Relaxed structures from a DFT study of Ti in place of Hf at the 180° domain wall on (010) in polar orthorhombic (Pca21) Hf0.5Zr0.5O2

They can include metastable forms and reference structures, such as a clean host or a free molecule. Learned potentials proposed many of the starting structures, and made any amorphous part.

The defect with the wall at one place (Hf27O112TiZr28), relaxed in r2SCAN+rVV10:
168
Lattice="5.0629 5.2509 0 -5.0629 5.2509 0 0.001 0.0001 35.2089" pbc="T T T"
O -1.218 1.373 0.217
O -3.765 6.507 0.22
O 1.297 6.506 0.22
O -1.218 6.624 0.217
Hf 0.075 2.804 1.152
Zr -2.458 5.076 1.158
Zr 2.605 5.076 1.158
Hf 0.075 8.055 1.152
O -3.113 3.274 2.111
O 1.95 3.274 2.111
O -0.572 4.556 2.14
O -0.572 9.807 2.14
O -0.557 1.93 2.879
O -3.1 5.902 2.904
O 1.963 5.902 2.904
O -0.556 7.181 2.879
Hf 0.103 0.171 3.858
Hf 0.103 5.423 3.858
Zr -2.428 7.708 3.851
Zr 2.635 7.707 3.851
O -1.154 3.856 4.828
O -3.7 4.019 4.827
O 1.362 4.019 4.826
O -1.154 9.107 4.828
O -1.153 1.228 5.231
O -1.153 6.479 5.231
O -3.699 6.647 5.233
O 1.363 6.647 5.233
Hf 0.101 2.794 6.196
Zr -2.429 5.085 6.203
Zr 2.633 5.085 6.203
Hf 0.102 8.045 6.196
O -3.126 3.295 7.178
O 1.937 3.294 7.177
O -0.582 4.536 7.204
O -0.584 9.787 7.205
O -0.579 1.911 7.899
O -3.12 5.92 7.925
O 1.943 5.919 7.925
O -0.578 7.163 7.899
Hf 0.109 0.168 8.9
Hf 0.11 5.418 8.9
Zr -2.42 7.714 8.893
Zr 2.642 7.712 8.893
O -1.144 3.848 9.877
O -3.691 4.029 9.878
O 1.373 4.028 9.877
O -1.143 9.1 9.882
O -1.141 1.222 10.272
O -1.141 6.475 10.27
O -3.689 6.655 10.27
O 1.374 6.654 10.272
Hf 0.112 2.793 11.244
Zr -2.419 5.089 11.249
Hf 0.112 8.044 11.243
Zr 2.642 5.087 11.253
O -3.122 3.3 12.228
O 1.941 3.297 12.23
O -0.579 4.536 12.248
O -0.588 9.778 12.268
O -0.578 1.909 12.942
O -0.573 7.163 12.945
O -3.118 5.929 12.963
O 1.946 5.924 12.968
Hf 0.123 0.171 13.947
Hf 0.114 5.413 13.944
Zr -2.403 7.718 13.944
Zr 2.648 7.717 13.938
O -1.13 3.84 14.917
O -3.679 4.038 14.92
O 1.388 4.036 14.92
O -1.123 9.096 14.979
O -1.132 1.214 15.323
O -1.136 6.461 15.308
O -3.679 6.661 15.305
O 1.375 6.654 15.313
Hf 0.121 2.785 16.289
Zr -2.42 5.089 16.302
Zr 2.645 5.095 16.299
Hf 0.132 8.033 16.308
O -3.082 3.263 17.23
O 1.96 3.294 17.25
O -0.589 4.513 17.294
O -0.519 9.815 17.401
O -0.54 1.87 17.989
O -3.201 5.895 18.005
O 1.903 5.922 17.979
O -0.626 7.139 17.951
Ti 0.12 0.193 18.925
Hf 0.089 5.418 18.982
Zr -2.456 7.704 18.982
Zr 2.647 7.692 18.96
O -1.184 3.836 19.933
O 1.338 4.022 19.923
O -3.767 4.066 19.872
O -1.187 9.079 19.938
O -1.121 1.165 20.263
O -1.165 6.467 20.33
O -3.718 6.638 20.328
O 1.369 6.656 20.327
Hf 0.092 2.785 21.288
Zr -2.473 5.081 21.281
Zr 2.649 5.074 21.282
Hf 0.084 8.062 21.272
O -3.116 3.28 22.22
O 1.944 3.272 22.241
O -0.578 4.547 22.265
O -0.571 9.798 22.282
O -0.6 1.916 22.989
O -3.13 5.9 23.033
O 1.943 5.896 23.027
O -0.581 7.183 23
Hf 0.066 0.177 23.995
Hf 0.067 5.426 23.973
Zr -2.461 7.7 23.98
Zr 2.59 7.697 23.972
O 1.292 3.88 24.921
O -1.225 3.993 24.922
O 3.839 3.998 24.931
O 1.291 9.131 24.918
O -1.198 1.259 25.366
O 1.32 1.373 25.367
O -1.195 6.503 25.366
O 1.32 6.624 25.363
Hf 0.028 2.805 26.299
Zr -2.499 5.072 26.305
Zr 2.558 5.076 26.306
Hf 0.028 8.052 26.301
O -1.846 3.272 27.258
O -4.387 4.556 27.283
O 0.675 4.557 27.285
O -1.848 8.522 27.258
O 0.663 1.931 28.029
O 0.665 7.181 28.029
O -1.854 5.899 28.053
O 3.208 5.899 28.053
Hf 0.011 0.172 29.005
Hf 0.01 5.423 29.007
Zr -2.522 7.704 28.999
Zr 2.542 7.704 29
O 1.27 3.86 29.968
O -1.246 4.011 29.966
O 3.817 4.012 29.966
O 1.27 9.111 29.968
O -1.248 1.386 30.384
O -3.795 6.484 30.382
O 1.269 6.485 30.383
O -1.248 6.637 30.385
Hf 0.012 2.797 31.339
Zr -2.519 5.08 31.346
Zr 2.544 5.079 31.346
Hf 0.012 8.048 31.339
O -1.851 3.275 32.297
O 0.668 4.555 32.322
O -1.851 8.526 32.297
O 0.668 9.806 32.322
O 0.679 1.932 33.065
O -1.843 5.896 33.094
O 3.22 5.896 33.094
O 0.679 7.183 33.066
Hf 0.034 0.179 34.045
Hf 0.034 5.43 34.045
Zr -2.496 7.7 34.039
Zr 2.567 7.7 34.039
O -1.189 3.882 34.983
O -3.736 3.998 34.985
O 1.327 3.998 34.985
O -1.189 9.133 34.983
